Relaxed crystal structures

HfTiMn4 (F-43m), no spin, relaxed in r2SCAN:
{"group": "F-43m", "cell": {"a": 6.794}, "sites": [["Hf", "4a", 0, 0, 0], ["Ti", "4c", 0.25, 0.25, 0.25], ["Mn", "16e", 0.6246, 0.6246, 0.6246]]}

HfTiCr2Mn2 (Imm2), relaxed in r2SCAN:
{"group": "Imm2", "cell": {"a": 5.194, "b": 5.089, "c": 6.803}, "sites": [["Hf", "2a", 0, 0, 0], ["Ti", "2b", 0, 0.5, 0.2498], ["Mn", "4d", 0, 0.2508, 0.6231], ["Cr", "4c", 0.2508, 0, 0.3772]]}

HfTiCrMn3 (R3m), relaxed in r2SCAN:
{"group": "R3m", "cell": {"a": 5.12, "c": 11.718}, "sites": [["Hf", "3a", 0, 0, 0], ["Ti", "3a", 0, 0, 0.2487], ["Cr", "3a", 0, 0, 0.6236], ["Mn", "9b", 0.1664, 0.8336, 0.4568]]}

HfTiMn3Si (R3m), relaxed in r2SCAN:
{"group": "R3m", "cell": {"a": 4.934, "c": 12.257}, "sites": [["Hf", "3a", 0, 0, 0], ["Ti", "3a", 0, 0, 0.2487], ["Si", "3a", 0, 0, 0.6244], ["Mn", "9b", 0.1663, 0.8337, 0.458]]}

HfTiMn3Si (P63mc), relaxed in r2SCAN:
{"group": "P6_3mc", "cell": {"a": 4.952, "c": 8.108}, "sites": [["Hf", "2b", "1/3", "2/3", 0.063], ["Ti", "2b", "1/3", "2/3", 0.4387], ["Si", "2a", 0, 0, -0.0002], ["Mn", "6c", 0.8295, 0.1705, 0.2503]]}

HfTiMn3Al (R3m), relaxed in r2SCAN:
{"group": "R3m", "cell": {"a": 5.045, "c": 12.658}, "sites": [["Hf", "3a", 0, 0, 0], ["Ti", "3a", 0, 0, 0.2473], ["Al", "3a", 0, 0, 0.6233], ["Mn", "9b", 0.1665, 0.8335, 0.4571]]}

Hf2Ti2Mn6BeSi (P-3m1), relaxed in r2SCAN:
{"group": "P-3m1", "cell": {"a": 5.077, "c": 7.847}, "sites": [["Hf", "2d", "1/3", "2/3", 0.0641], ["Ti", "2d", "1/3", "2/3", 0.4514], ["Si", "1a", 0, 0, 0], ["Be", "1b", 0, 0, 0.5], ["Mn", "6i", 0.8322, 0.1678, 0.2621]]}

Hf2Ti2VMn6Si (P-3m1), relaxed in r2SCAN:
{"group": "P-3m1", "cell": {"a": 5.106, "c": 7.793}, "sites": [["Hf", "2d", "1/3", "2/3", 0.0692], ["Ti", "2d", "1/3", "2/3", 0.4456], ["V", "1a", 0, 0, 0], ["Si", "1b", 0, 0, 0.5], ["Mn", "6i", 0.8301, 0.1699, 0.2532]]}

HfTiCrMn3 (P63mc), relaxed in r2SCAN:
{"group": "P6_3mc", "cell": {"a": 5.135, "c": 7.789}, "sites": [["Hf", "2b", "1/3", "2/3", 0.063], ["Ti", "2b", "1/3", "2/3", 0.4396], ["Cr", "2a", 0, 0, -0.0015], ["Mn", "6c", 0.8301, 0.1699, 0.248]]}

HfTiCrMn3 (R-3m), relaxed in r2SCAN:
{"group": "R-3m", "cell": {"a": 5.117, "c": 23.405}, "sites": [["Hf", "6c", 0, 0, 0.3104], ["Ti", "6c", 0, 0, 0.1862], ["Cr", "3a", 0, 0, 0], ["Cr", "3b", 0, 0, 0.5], ["Mn", "18h", 0.5004, 0.4996, 0.248]]}
